Relaxed structures from a DFT study of an adlayer of C2H5 on Al/Ir-terminated IrAl(110)

They can include metastable forms and reference structures, such as a clean host or a free molecule. Learned potentials proposed many of the starting structures, and made any amorphous part.

A slab (Al32C2H5Ir32), relaxed in rev-vdW-DF2 with the first 32 atoms held:
71
Lattice="10.4141 0 0 -3.4714 9.8185 0 0 0 25" pbc="T T F"
Ir 0.868 1.227 6
Al 3.471 1.227 6
Ir 6.075 1.227 6
Al 8.678 1.227 6
Al 0 3.682 6
Ir 2.603 3.682 6
Al 5.207 3.682 6
Ir 7.81 3.682 6
Ir -0.868 6.136 6
Al 1.736 6.136 6
Ir 4.339 6.136 6
Al 6.943 6.136 6
Al -1.736 8.591 6
Ir 0.868 8.591 6
Al 3.471 8.591 6
Ir 6.075 8.591 6
Al 0 0 8.126
Ir 2.603 0 8.126
Al 5.207 0 8.126
Ir 7.81 0 8.126
Ir -0.868 2.455 8.126
Al 1.736 2.455 8.126
Ir 4.339 2.455 8.126
Al 6.943 2.455 8.126
Al -1.736 4.909 8.126
Ir 0.868 4.909 8.126
Al 3.471 4.909 8.126
Ir 6.075 4.909 8.126
Ir -2.603 7.364 8.126
Al 0 7.364 8.126
Ir 2.603 7.364 8.126
Al 5.207 7.364 8.126
Ir 0.869 1.225 10.198
Ir 6.042 1.25 10.205
Ir 2.637 3.659 10.204
Ir 7.81 3.684 10.199
Ir -0.864 6.134 10.194
Ir 4.341 6.137 10.199
Ir 0.867 8.591 10.199
Ir 6.071 8.594 10.194
Al 3.467 1.22 10.313
Al 8.672 1.228 10.272
Al 0.007 3.682 10.272
Al 5.211 3.688 10.313
Al 1.739 6.13 10.272
Al 6.948 6.144 10.268
Al -1.742 8.582 10.269
Al 3.468 8.596 10.273
Ir 7.803 0.004 12.269
Ir -0.868 2.456 12.277
Ir 0.881 4.901 12.269
Ir 6.106 4.948 12.283
Ir 2.604 7.361 12.279
Ir 7.81 7.361 12.281
Ir -0.898 9.774 12.281
Ir 4.34 2.441 12.437
Al 1.727 2.446 12.471
Al 6.949 2.46 12.476
Al -1.71 4.92 12.533
Al 3.481 4.914 12.478
Al -0.003 7.338 12.534
Al 5.211 7.386 12.533
Al 1.733 9.805 12.48
Al 6.923 9.807 12.531
C 4.234 2.42 14.622
H 3.794 1.455 14.913
H 3.505 3.188 14.929
H 6.3 1.884 15.139
H 5.976 3.636 15.154
C 5.54 2.65 15.376
H 5.367 2.598 16.467

A slab (Al32C2H5Ir32), relaxed in rev-vdW-DF2 with the first 32 atoms held:
71
Lattice="10.4141 0 0 -3.4714 9.8185 0 0 0 25" pbc="T T F"
Ir 0.868 1.227 6
Al 3.471 1.227 6
Ir 6.075 1.227 6
Al 8.678 1.227 6
Al 0 3.682 6
Ir 2.603 3.682 6
Al 5.207 3.682 6
Ir 7.81 3.682 6
Ir -0.868 6.136 6
Al 1.736 6.136 6
Ir 4.339 6.136 6
Al 6.943 6.136 6
Al -1.736 8.591 6
Ir 0.868 8.591 6
Al 3.471 8.591 6
Ir 6.075 8.591 6
Al 0 0 8.126
Ir 2.603 0 8.126
Al 5.207 0 8.126
Ir 7.81 0 8.126
Ir -0.868 2.455 8.126
Al 1.736 2.455 8.126
Ir 4.339 2.455 8.126
Al 6.943 2.455 8.126
Al -1.736 4.909 8.126
Ir 0.868 4.909 8.126
Al 3.471 4.909 8.126
Ir 6.075 4.909 8.126
Ir -2.603 7.364 8.126
Al 0 7.364 8.126
Ir 2.603 7.364 8.126
Al 5.207 7.364 8.126
Ir 0.87 1.227 10.199
Ir 6.079 1.225 10.194
Ir 2.6 3.685 10.194
Ir 7.809 3.681 10.2
Ir 4.34 6.135 10.198
Ir -0.901 6.16 10.205
Ir 0.868 8.593 10.199
Ir 6.107 8.569 10.204
Al 3.477 1.235 10.268
Al 8.681 1.221 10.272
Al -0.004 3.687 10.273
Al 5.201 3.673 10.269
Al 1.729 6.137 10.272
Al 6.938 6.129 10.313
Al -1.732 8.597 10.313
Al 3.478 8.591 10.272
Ir 2.635 0.04 12.282
Ir -0.867 2.451 12.279
Ir 4.339 2.452 12.281
Ir 0.862 4.913 12.269
Ir 6.045 4.865 12.281
Ir 2.603 7.365 12.277
Ir 4.353 9.81 12.27
Ir 7.812 7.35 12.436
Al 0.01 0.004 12.478
Al 5.233 0.011 12.533
Al 6.94 2.429 12.534
Al 1.739 2.477 12.532
Al 3.452 4.897 12.532
Al 8.676 4.896 12.482
Al 0.006 7.369 12.477
Al 5.199 7.355 12.471
C 7.686 7.347 14.621
H 7.268 6.373 14.916
H 6.938 8.098 14.92
H -1.015 8.605 15.149
H -0.654 6.861 15.153
C -1.431 7.612 15.38
H -1.61 7.567 16.47

A slab (Al32C2H5Ir32), relaxed in rev-vdW-DF2 with the first 32 atoms held:
71
Lattice="10.4141 0 0 -3.4714 9.8185 0 0 0 25" pbc="T T F"
Ir 0.868 1.227 6
Al 3.471 1.227 6
Ir 6.075 1.227 6
Al 8.678 1.227 6
Al 0 3.682 6
Ir 2.603 3.682 6
Al 5.207 3.682 6
Ir 7.81 3.682 6
Ir -0.868 6.136 6
Al 1.736 6.136 6
Ir 4.339 6.136 6
Al 6.943 6.136 6
Al -1.736 8.591 6
Ir 0.868 8.591 6
Al 3.471 8.591 6
Ir 6.075 8.591 6
Al 0 0 8.126
Ir 2.603 0 8.126
Al 5.207 0 8.126
Ir 7.81 0 8.126
Ir -0.868 2.455 8.126
Al 1.736 2.455 8.126
Ir 4.339 2.455 8.126
Al 6.943 2.455 8.126
Al -1.736 4.909 8.126
Ir 0.868 4.909 8.126
Al 3.471 4.909 8.126
Ir 6.075 4.909 8.126
Ir -2.603 7.364 8.126
Al 0 7.364 8.126
Ir 2.603 7.364 8.126
Al 5.207 7.364 8.126
Ir 0.872 1.225 10.194
Ir 6.077 1.227 10.199
Ir 2.603 3.681 10.2
Ir 7.807 3.685 10.194
Ir -0.867 6.135 10.198
Ir 4.306 6.159 10.205
Ir 0.901 8.569 10.204
Ir 6.075 8.593 10.199
Al 3.474 1.221 10.272
Al 8.684 1.235 10.268
Al -0.006 3.673 10.269
Al 5.204 3.687 10.273
Al 1.731 6.129 10.313
Al 6.936 6.137 10.272
Al -1.729 8.591 10.272
Al 3.476 8.597 10.313
Ir 7.842 0.04 12.282
Ir 4.34 2.451 12.279
Ir 9.546 2.451 12.281
Ir 0.839 4.865 12.281
Ir 6.069 4.913 12.269
Ir -2.604 7.365 12.277
Ir -0.854 9.81 12.269
Ir 2.604 7.35 12.436
Al 0.026 0.011 12.533
Al 5.217 0.004 12.478
Al 1.733 2.429 12.534
Al 6.947 2.477 12.532
Al 3.469 4.896 12.481
Al 8.659 4.897 12.532
Al -0.008 7.355 12.471
Al 5.213 7.369 12.476
C 2.489 7.339 14.621
H 2.078 6.362 14.916
H 1.737 8.085 14.924
H 4.568 6.867 15.147
H 4.194 8.608 15.147
C 3.786 7.612 15.377
H 3.61 7.563 16.468

A slab (Al32C2H5Ir32), relaxed in rev-vdW-DF2 with the first 32 atoms held:
71
Lattice="10.4141 0 0 -3.4714 9.8185 0 0 0 25" pbc="T T F"
Ir 0.868 1.227 6
Al 3.471 1.227 6
Ir 6.075 1.227 6
Al 8.678 1.227 6
Al 0 3.682 6
Ir 2.603 3.682 6
Al 5.207 3.682 6
Ir 7.81 3.682 6
Ir -0.868 6.136 6
Al 1.736 6.136 6
Ir 4.339 6.136 6
Al 6.943 6.136 6
Al -1.736 8.591 6
Ir 0.868 8.591 6
Al 3.471 8.591 6
Ir 6.075 8.591 6
Al 0 0 8.126
Ir 2.603 0 8.126
Al 5.207 0 8.126
Ir 7.81 0 8.126
Ir -0.868 2.455 8.126
Al 1.736 2.455 8.126
Ir 4.339 2.455 8.126
Al 6.943 2.455 8.126
Al -1.736 4.909 8.126
Ir 0.868 4.909 8.126
Al 3.471 4.909 8.126
Ir 6.075 4.909 8.126
Ir -2.603 7.364 8.126
Al 0 7.364 8.126
Ir 2.603 7.364 8.126
Al 5.207 7.364 8.126
Ir 6.076 1.225 10.198
Ir 0.835 1.25 10.205
Ir 2.603 3.684 10.199
Ir 7.843 3.659 10.204
Ir -0.866 6.136 10.199
Ir 4.343 6.134 10.194
Ir 0.864 8.594 10.194
Ir 6.074 8.591 10.2
Al 3.465 1.228 10.272
Al 8.674 1.22 10.313
Al 0.004 3.688 10.313
Al 5.214 3.682 10.272
Al 1.741 6.144 10.268
Al 6.946 6.13 10.272
Al -1.739 8.596 10.273
Al 3.465 8.582 10.269
Ir 2.597 0.004 12.269
Ir 4.339 2.456 12.277
Ir 0.899 4.948 12.282
Ir 6.089 4.901 12.27
Ir -2.603 7.36 12.279
Ir 2.603 7.361 12.281
Ir 4.31 9.774 12.281
Ir 9.547 2.441 12.436
Al 6.935 2.446 12.471
Al 1.742 2.46 12.476
Al -1.726 4.914 12.478
Al 3.497 4.92 12.533
Al 5.204 7.338 12.534
Al 0.004 7.385 12.533
Al 1.716 9.807 12.532
Al 6.94 9.805 12.481
C 9.429 2.429 14.621
H 8.987 1.465 14.913
H 8.7 3.198 14.925
H 1.078 1.89 15.145
H 0.759 3.643 15.152
C 0.32 2.658 15.378
H 0.143 2.611 16.468

A slab (Al32C2H5Ir32), relaxed in rev-vdW-DF2 with the first 32 atoms held:
71
Lattice="10.4141 0 0 -3.4714 9.8185 0 0 0 25" pbc="T T F"
Ir 0.868 1.227 6
Al 3.471 1.227 6
Ir 6.075 1.227 6
Al 8.678 1.227 6
Al 0 3.682 6
Ir 2.603 3.682 6
Al 5.207 3.682 6
Ir 7.81 3.682 6
Ir -0.868 6.136 6
Al 1.736 6.136 6
Ir 4.339 6.136 6
Al 6.943 6.136 6
Al -1.736 8.591 6
Ir 0.868 8.591 6
Al 3.471 8.591 6
Ir 6.075 8.591 6
Al 0 0 8.126
Ir 2.603 0 8.126
Al 5.207 0 8.126
Ir 7.81 0 8.126
Ir -0.868 2.455 8.126
Al 1.736 2.455 8.126
Ir 4.339 2.455 8.126
Al 6.943 2.455 8.126
Al -1.736 4.909 8.126
Ir 0.868 4.909 8.126
Al 3.471 4.909 8.126
Ir 6.075 4.909 8.126
Ir -2.603 7.364 8.126
Al 0 7.364 8.126
Ir 2.603 7.364 8.126
Al 5.207 7.364 8.126
Ir 0.871 1.224 10.194
Ir 6.077 1.227 10.198
Ir 2.601 3.681 10.199
Ir 7.807 3.684 10.194
Ir -0.867 6.135 10.199
Ir 4.307 6.16 10.205
Ir 0.9 8.568 10.204
Ir 6.075 8.592 10.199
Al 3.474 1.221 10.272
Al 8.685 1.236 10.269
Al -0.005 3.674 10.268
Al 5.204 3.688 10.272
Al 1.731 6.131 10.313
Al 6.937 6.138 10.273
Al -1.729 8.59 10.272
Al 3.477 8.598 10.313
Ir 7.843 0.043 12.281
Ir -0.865 2.456 12.281
Ir 4.337 2.455 12.277
Ir 0.841 4.867 12.282
Ir 6.069 4.915 12.269
Ir -2.601 7.364 12.279
Ir -0.855 9.809 12.27
Ir 2.615 7.368 12.437
Al 0.023 0.011 12.534
Al 5.212 0.011 12.471
Al 1.734 2.428 12.533
Al 6.947 2.477 12.532
Al 3.469 4.902 12.476
Al 8.659 4.898 12.532
Al -0.001 7.353 12.478
Al 5.218 7.371 12.48
C 2.61 7.473 14.623
H 1.669 7.957 14.93
H 3.411 8.166 14.915
H 1.934 5.456 15.147
H 3.706 5.642 15.143
C 2.755 6.154 15.376
H 2.749 6.334 16.466

A slab (Al32C4H10Ir32), relaxed in rev-vdW-DF2 with the first 32 atoms held:
78
Lattice="10.4141 0 0 -3.4714 9.8185 0 0 0 25" pbc="T T F"
Ir 0.868 1.227 6
Al 3.471 1.227 6
Ir 6.075 1.227 6
Al 8.678 1.227 6
Al 0 3.682 6
Ir 2.603 3.682 6
Al 5.207 3.682 6
Ir 7.81 3.682 6
Ir -0.868 6.136 6
Al 1.736 6.136 6
Ir 4.339 6.136 6
Al 6.943 6.136 6
Al -1.736 8.591 6
Ir 0.868 8.591 6
Al 3.471 8.591 6
Ir 6.075 8.591 6
Al 0 0 8.126
Ir 2.603 0 8.126
Al 5.207 0 8.126
Ir 7.81 0 8.126
Ir -0.868 2.455 8.126
Al 1.736 2.455 8.126
Ir 4.339 2.455 8.126
Al 6.943 2.455 8.126
Al -1.736 4.909 8.126
Ir 0.868 4.909 8.126
Al 3.471 4.909 8.126
Ir 6.075 4.909 8.126
Ir -2.603 7.364 8.126
Al 0 7.364 8.126
Ir 2.603 7.364 8.126
Al 5.207 7.364 8.126
Ir 6.077 1.224 10.196
Ir 0.838 1.25 10.205
Ir 2.6 3.686 10.195
Ir 7.841 3.659 10.206
Ir 4.343 6.132 10.195
Ir -0.897 6.159 10.205
Ir 0.865 8.596 10.196
Ir 6.104 8.57 10.204
Al 3.469 1.235 10.263
Al 8.676 1.216 10.309
Al 0.001 3.691 10.309
Al 5.208 3.673 10.265
Al 1.734 6.144 10.263
Al 6.942 6.125 10.307
Al -1.734 8.601 10.31
Al 3.472 8.584 10.264
Ir 2.623 0.05 12.274
Ir 4.336 2.451 12.281
Ir 6.055 4.861 12.273
Ir 0.888 4.955 12.274
Ir 2.601 7.364 12.28
Ir 4.322 9.766 12.274
Ir 9.539 2.448 12.439
Al -1.733 4.906 12.443
Ir 7.812 7.35 12.438
Al -3.467 9.813 12.434
Al 6.93 2.422 12.483
Al 1.742 2.488 12.485
Al 3.473 4.908 12.541
Al 5.194 7.333 12.478
Al 0.007 7.394 12.483
Al 1.739 9.817 12.544
C 9.517 2.387 14.623
C 7.669 7.367 14.621
H 8.809 1.599 14.919
H 0.097 2.043 14.95
H 7.318 6.371 14.925
H 6.869 8.067 14.911
H 8.181 4.067 15.08
H -0.496 4.479 15.122
H -1.124 8.747 15.137
H -0.644 7.035 15.167
C -1.23 3.688 15.348
C -1.474 7.732 15.382
H -1.23 3.537 16.443
H -1.653 7.688 16.472

A slab (Al32C4H10Ir32), relaxed in rev-vdW-DF2 with the first 32 atoms held:
78
Lattice="10.4141 0 0 -3.4714 9.8185 0 0 0 25" pbc="T T F"
Ir 0.868 1.227 6
Al 3.471 1.227 6
Ir 6.075 1.227 6
Al 8.678 1.227 6
Al 0 3.682 6
Ir 2.603 3.682 6
Al 5.207 3.682 6
Ir 7.81 3.682 6
Ir -0.868 6.136 6
Al 1.736 6.136 6
Ir 4.339 6.136 6
Al 6.943 6.136 6
Al -1.736 8.591 6
Ir 0.868 8.591 6
Al 3.471 8.591 6
Ir 6.075 8.591 6
Al 0 0 8.126
Ir 2.603 0 8.126
Al 5.207 0 8.126
Ir 7.81 0 8.126
Ir -0.868 2.455 8.126
Al 1.736 2.455 8.126
Ir 4.339 2.455 8.126
Al 6.943 2.455 8.126
Al -1.736 4.909 8.126
Ir 0.868 4.909 8.126
Al 3.471 4.909 8.126
Ir 6.075 4.909 8.126
Ir -2.603 7.364 8.126
Al 0 7.364 8.126
Ir 2.603 7.364 8.126
Al 5.207 7.364 8.126
Ir 0.87 1.226 10.202
Ir 6.045 1.248 10.202
Ir 2.632 3.663 10.201
Ir 7.81 3.683 10.204
Ir 4.342 6.135 10.202
Ir -0.897 6.157 10.202
Ir 0.867 8.593 10.204
Ir 6.103 8.572 10.201
Al 3.471 1.225 10.3
Al 8.674 1.221 10.268
Al 0.003 3.688 10.267
Al 5.207 3.681 10.297
Al 1.731 6.131 10.268
Al 6.942 6.135 10.299
Al -1.736 8.59 10.297
Al 3.475 8.597 10.267
Ir -0.868 2.454 12.277
Ir 0.875 4.903 12.263
Ir 6.074 4.901 12.287
Ir 2.604 7.363 12.277
Ir -0.868 9.811 12.287
Ir 4.346 9.812 12.263
Ir 4.341 2.441 12.429
Ir 7.812 7.349 12.429
Al 6.95 2.432 12.481
Al 1.728 2.466 12.473
Al -1.713 4.904 12.486
Al 3.459 4.907 12.481
Al 0.008 7.341 12.481
Al 5.199 7.375 12.473
Al 1.758 9.813 12.486
Al 6.93 9.816 12.481
C 4.204 2.444 14.616
C 7.676 7.352 14.616
H 3.906 1.432 14.928
H 3.368 3.1 14.907
H 7.377 6.34 14.928
H 6.84 8.009 14.908
H 5.758 3.903 15.122
H -1.182 8.809 15.123
H 6.317 2.215 15.169
H -0.625 7.12 15.168
C 5.455 2.874 15.376
C -1.486 7.78 15.376
H 5.275 2.832 16.466
H -1.666 7.737 16.466

A slab (Al32C4H10Ir32), relaxed in rev-vdW-DF2 with the first 32 atoms held:
78
Lattice="10.4141 0 0 -3.4714 9.8185 0 0 0 25" pbc="T T F"
Ir 0.868 1.227 6
Al 3.471 1.227 6
Ir 6.075 1.227 6
Al 8.678 1.227 6
Al 0 3.682 6
Ir 2.603 3.682 6
Al 5.207 3.682 6
Ir 7.81 3.682 6
Ir -0.868 6.136 6
Al 1.736 6.136 6
Ir 4.339 6.136 6
Al 6.943 6.136 6
Al -1.736 8.591 6
Ir 0.868 8.591 6
Al 3.471 8.591 6
Ir 6.075 8.591 6
Al 0 0 8.126
Ir 2.603 0 8.126
Al 5.207 0 8.126
Ir 7.81 0 8.126
Ir -0.868 2.455 8.126
Al 1.736 2.455 8.126
Ir 4.339 2.455 8.126
Al 6.943 2.455 8.126
Al -1.736 4.909 8.126
Ir 0.868 4.909 8.126
Al 3.471 4.909 8.126
Ir 6.075 4.909 8.126
Ir -2.603 7.364 8.126
Al 0 7.364 8.126
Ir 2.603 7.364 8.126
Al 5.207 7.364 8.126
Ir 0.9 1.207 10.204
Ir 6.107 1.207 10.204
Ir 2.61 3.68 10.196
Ir 7.817 3.68 10.196
Ir -0.872 6.137 10.196
Ir 4.336 6.137 10.196
Ir 0.838 8.611 10.205
Ir 6.045 8.611 10.205
Al 3.481 1.232 10.31
Al 8.688 1.232 10.31
Al 0.009 3.682 10.263
Al 5.216 3.682 10.263
Al 1.728 6.133 10.266
Al 6.935 6.133 10.266
Al -1.745 8.585 10.306
Al 3.462 8.585 10.306
Ir -0.823 2.488 12.274
Ir 4.385 2.488 12.274
Ir 0.868 4.902 12.282
Ir 6.074 4.902 12.282
Ir 2.568 7.327 12.273
Ir 7.775 7.326 12.273
Al 0 -0.001 12.435
Al 5.207 -0.001 12.435
Ir -0.87 9.806 12.437
Ir 4.337 9.805 12.438
Al 1.772 2.47 12.484
Al 6.979 2.47 12.484
Al 3.471 4.907 12.545
Al 8.678 4.907 12.545
Al -0.022 7.338 12.482
Al 5.185 7.338 12.482
C -0.881 9.745 14.62
C 4.324 9.743 14.62
H -1.36 8.802 14.921
H 3.851 8.796 14.92
H 1.916 0.73 14.957
H 7.116 0.723 14.956
H 1.176 9.102 15.042
H 6.385 9.113 15.048
H 4.403 1.052 15.104
H 9.601 1.061 15.107
C 3.934 0.08 15.327
C 9.137 0.087 15.329
H 3.808 0.013 16.424
H 9.009 0.021 16.426

A slab (Al32C4H10Ir32), relaxed in rev-vdW-DF2 with the first 32 atoms held:
78
Lattice="10.4141 0 0 -3.4714 9.8185 0 0 0 25" pbc="T T F"
Ir 0.868 1.227 6
Al 3.471 1.227 6
Ir 6.075 1.227 6
Al 8.678 1.227 6
Al 0 3.682 6
Ir 2.603 3.682 6
Al 5.207 3.682 6
Ir 7.81 3.682 6
Ir -0.868 6.136 6
Al 1.736 6.136 6
Ir 4.339 6.136 6
Al 6.943 6.136 6
Al -1.736 8.591 6
Ir 0.868 8.591 6
Al 3.471 8.591 6
Ir 6.075 8.591 6
Al 0 0 8.126
Ir 2.603 0 8.126
Al 5.207 0 8.126
Ir 7.81 0 8.126
Ir -0.868 2.455 8.126
Al 1.736 2.455 8.126
Ir 4.339 2.455 8.126
Al 6.943 2.455 8.126
Al -1.736 4.909 8.126
Ir 0.868 4.909 8.126
Al 3.471 4.909 8.126
Ir 6.075 4.909 8.126
Ir -2.603 7.364 8.126
Al 0 7.364 8.126
Ir 2.603 7.364 8.126
Al 5.207 7.364 8.126
Ir 0.866 1.231 10.196
Ir 6.106 1.204 10.205
Ir 2.608 3.677 10.195
Ir 7.781 3.704 10.205
Ir -0.871 6.141 10.196
Ir 4.369 6.114 10.205
Ir 0.871 8.587 10.195
Ir 6.046 8.613 10.205
Al 3.474 1.218 10.264
Al 8.681 1.238 10.307
Al 0 3.69 10.265
Al 5.206 3.67 10.31
Al 1.738 6.129 10.262
Al 6.944 6.146 10.308
Al -1.736 8.598 10.265
Al 3.47 8.581 10.31
Ir 4.322 2.398 12.273
Ir -0.844 2.499 12.273
Ir 0.87 4.912 12.279
Ir 2.589 7.311 12.274
Ir -2.581 7.406 12.275
Ir -0.864 9.816 12.282
Ir 7.824 0.002 12.439
Al 6.945 2.451 12.437
Ir 6.075 4.896 12.44
Al 5.213 7.359 12.438
Al 0.016 0.028 12.484
Al 1.738 2.455 12.543
Al -1.725 4.935 12.482
Al 3.461 4.872 12.477
Al 0.005 7.364 12.543
Al 1.732 9.781 12.485
C 7.85 0.059 14.622
C 5.965 4.856 14.623
H 8.58 0.825 14.922
H 5.573 3.869 14.909
H 5.198 5.585 14.931
H 6.867 0.431 14.951
H 3.913 7.799 15.117
H 5.663 8.155 15.07
H 8.05 4.416 15.151
H 7.65 6.151 15.158
C 4.673 8.564 15.343
C 7.255 5.147 15.383
H 4.682 8.713 16.438
H 7.08 5.092 16.474

A slab (Al32C6H15Ir32), relaxed in rev-vdW-DF2 with the first 32 atoms held:
85
Lattice="10.4141 0 0 -3.4714 9.8185 0 0 0 25" pbc="T T F"
Ir 0.868 1.227 6
Al 3.471 1.227 6
Ir 6.075 1.227 6
Al 8.678 1.227 6
Al 0 3.682 6
Ir 2.603 3.682 6
Al 5.207 3.682 6
Ir 7.81 3.682 6
Ir -0.868 6.136 6
Al 1.736 6.136 6
Ir 4.339 6.136 6
Al 6.943 6.136 6
Al -1.736 8.591 6
Ir 0.868 8.591 6
Al 3.471 8.591 6
Ir 6.075 8.591 6
Al 0 0 8.126
Ir 2.603 0 8.126
Al 5.207 0 8.126
Ir 7.81 0 8.126
Ir -0.868 2.455 8.126
Al 1.736 2.455 8.126
Ir 4.339 2.455 8.126
Al 6.943 2.455 8.126
Al -1.736 4.909 8.126
Ir 0.868 4.909 8.126
Al 3.471 4.909 8.126
Ir 6.075 4.909 8.126
Ir -2.603 7.364 8.126
Al 0 7.364 8.126
Ir 2.603 7.364 8.126
Al 5.207 7.364 8.126
Ir 0.871 1.226 10.199
Ir 6.048 1.249 10.202
Ir 2.629 3.662 10.202
Ir 7.807 3.686 10.199
Ir -0.897 6.156 10.202
Ir 4.311 6.157 10.205
Ir 0.896 8.572 10.206
Ir 6.102 8.575 10.201
Al 3.472 1.22 10.296
Al 8.678 1.228 10.258
Al -0.001 3.682 10.261
Al 5.205 3.686 10.296
Al 1.728 6.127 10.302
Al 6.936 6.136 10.296
Al -1.732 8.591 10.296
Al 3.477 8.601 10.306
Ir 7.841 0.045 12.268
Ir 9.542 2.451 12.28
Ir 0.839 4.87 12.268
Ir 6.058 4.916 12.28
Ir -0.863 9.807 12.282
Al 5.228 0.004 12.436
Ir 4.329 2.447 12.432
Al 3.449 4.9 12.437
Al -0.005 7.341 12.444
Ir 2.594 7.358 12.442
Al 5.199 7.392 12.431
Ir 7.805 7.35 12.432
Al 0.006 0.009 12.492
Al 1.721 2.447 12.488
Al 6.948 2.468 12.489
Al 8.674 4.894 12.491
C 4.296 2.404 14.618
C 2.58 7.316 14.623
C 7.692 7.331 14.617
H 3.536 1.67 14.926
H 5.263 1.993 14.947
H 7.293 6.352 14.921
H 1.806 6.597 14.931
H 3.54 6.885 14.949
H 6.935 8.071 14.924
H 3.082 4.183 15.059
H 4.843 4.467 15.106
H -0.634 6.883 15.123
H -1.032 8.62 15.131
H 1.415 9.127 15.059
H 3.183 9.362 15.109
C 4.054 3.731 15.334
C 2.374 8.65 15.337
C -1.423 7.618 15.366
H 4.036 3.585 16.43
H 2.347 8.507 16.434
H -1.583 7.564 16.459

A slab (Al32C6H15Ir32), relaxed in rev-vdW-DF2 with the first 32 atoms held:
85
Lattice="10.4141 0 0 -3.4714 9.8185 0 0 0 25" pbc="T T F"
Ir 0.868 1.227 6
Al 3.471 1.227 6
Ir 6.075 1.227 6
Al 8.678 1.227 6
Al 0 3.682 6
Ir 2.603 3.682 6
Al 5.207 3.682 6
Ir 7.81 3.682 6
Ir -0.868 6.136 6
Al 1.736 6.136 6
Ir 4.339 6.136 6
Al 6.943 6.136 6
Al -1.736 8.591 6
Ir 0.868 8.591 6
Al 3.471 8.591 6
Ir 6.075 8.591 6
Al 0 0 8.126
Ir 2.603 0 8.126
Al 5.207 0 8.126
Ir 7.81 0 8.126
Ir -0.868 2.455 8.126
Al 1.736 2.455 8.126
Ir 4.339 2.455 8.126
Al 6.943 2.455 8.126
Al -1.736 4.909 8.126
Ir 0.868 4.909 8.126
Al 3.471 4.909 8.126
Ir 6.075 4.909 8.126
Ir -2.603 7.364 8.126
Al 0 7.364 8.126
Ir 2.603 7.364 8.126
Al 5.207 7.364 8.126
Ir 0.871 1.226 10.199
Ir 6.048 1.249 10.202
Ir 2.629 3.662 10.202
Ir 7.807 3.686 10.199
Ir -0.897 6.156 10.202
Ir 4.311 6.157 10.205
Ir 0.895 8.572 10.206
Ir 6.102 8.575 10.201
Al 3.472 1.22 10.295
Al 8.678 1.228 10.258
Al -0.001 3.682 10.261
Al 5.205 3.686 10.296
Al 1.728 6.127 10.302
Al 6.936 6.136 10.296
Al -1.732 8.591 10.296
Al 3.477 8.601 10.306
Ir 7.84 0.045 12.269
Ir 9.542 2.451 12.281
Ir 0.839 4.871 12.268
Ir 6.058 4.916 12.281
Ir -0.863 9.808 12.282
Al 5.228 0.004 12.435
Ir 4.329 2.448 12.432
Al 3.449 4.9 12.437
Al -0.005 7.341 12.443
Ir 2.594 7.358 12.442
Al 5.199 7.392 12.431
Ir 7.805 7.351 12.432
Al 0.006 0.009 12.492
Al 1.721 2.447 12.488
Al 6.948 2.468 12.489
Al 8.674 4.895 12.492
C 4.303 2.401 14.618
C 2.583 7.314 14.623
C 7.693 7.339 14.617
H 3.541 1.671 14.928
H 5.269 1.983 14.944
H 7.304 6.356 14.924
H 1.81 6.594 14.932
H 3.543 6.883 14.948
H 6.927 8.071 14.922
H 3.102 4.185 15.068
H 4.864 4.461 15.103
H -0.63 6.914 15.128
H -1.043 8.647 15.124
H 1.416 9.12 15.066
H 3.183 9.361 15.107
C 4.073 3.729 15.336
C 2.377 8.646 15.339
C -1.426 7.643 15.366
H 4.061 3.583 16.432
H 2.357 8.502 16.436
H -1.587 7.595 16.459

A slab (Al32C6H15Ir32), relaxed in rev-vdW-DF2 with the first 32 atoms held:
85
Lattice="10.4141 0 0 -3.4714 9.8185 0 0 0 25" pbc="T T F"
Ir 0.868 1.227 6
Al 3.471 1.227 6
Ir 6.075 1.227 6
Al 8.678 1.227 6
Al 0 3.682 6
Ir 2.603 3.682 6
Al 5.207 3.682 6
Ir 7.81 3.682 6
Ir -0.868 6.136 6
Al 1.736 6.136 6
Ir 4.339 6.136 6
Al 6.943 6.136 6
Al -1.736 8.591 6
Ir 0.868 8.591 6
Al 3.471 8.591 6
Ir 6.075 8.591 6
Al 0 0 8.126
Ir 2.603 0 8.126
Al 5.207 0 8.126
Ir 7.81 0 8.126
Ir -0.868 2.455 8.126
Al 1.736 2.455 8.126
Ir 4.339 2.455 8.126
Al 6.943 2.455 8.126
Al -1.736 4.909 8.126
Ir 0.868 4.909 8.126
Al 3.471 4.909 8.126
Ir 6.075 4.909 8.126
Ir -2.603 7.364 8.126
Al 0 7.364 8.126
Ir 2.603 7.364 8.126
Al 5.207 7.364 8.126
Ir 0.873 1.225 10.198
Ir 6.048 1.248 10.202
Ir 2.629 3.663 10.201
Ir 7.808 3.685 10.199
Ir -0.897 6.155 10.202
Ir 4.312 6.156 10.205
Ir 0.897 8.571 10.207
Ir 6.103 8.573 10.201
Al 3.474 1.22 10.296
Al 8.678 1.227 10.258
Al -0.001 3.682 10.259
Al 5.205 3.686 10.296
Al 1.728 6.127 10.305
Al 6.936 6.134 10.296
Al -1.731 8.59 10.296
Al 3.477 8.6 10.305
Ir 7.845 0.037 12.268
Ir 9.544 2.454 12.278
Ir 0.845 4.865 12.268
Ir 6.061 4.913 12.283
Ir -0.86 9.806 12.282
Al 5.231 0.003 12.445
Ir 4.34 2.439 12.434
Al 3.454 4.897 12.437
Al -0.002 7.338 12.444
Ir 2.596 7.361 12.443
Al 5.202 7.386 12.434
Ir 7.807 7.352 12.433
Al 0.008 0.01 12.489
Al 1.723 2.445 12.48
Al 6.95 2.46 12.485
Al 8.679 4.895 12.49
C 4.187 2.457 14.618
C 2.622 7.284 14.625
C 7.721 7.329 14.619
H 3.856 1.456 14.93
H 3.372 3.141 14.904
H 7.361 6.337 14.929
H 1.843 6.57 14.932
H 3.579 6.835 14.937
H 6.94 8.04 14.931
H 5.781 3.868 15.134
H -0.587 6.956 15.112
H -1.043 8.679 15.112
H 1.479 9.095 15.103
H 3.248 9.321 15.119
H 6.292 2.166 15.177
C 5.448 2.848 15.385
C -1.399 7.665 15.357
C 2.44 8.611 15.357
H 5.264 2.808 16.475
H -1.549 7.612 16.451
H 2.437 8.456 16.453
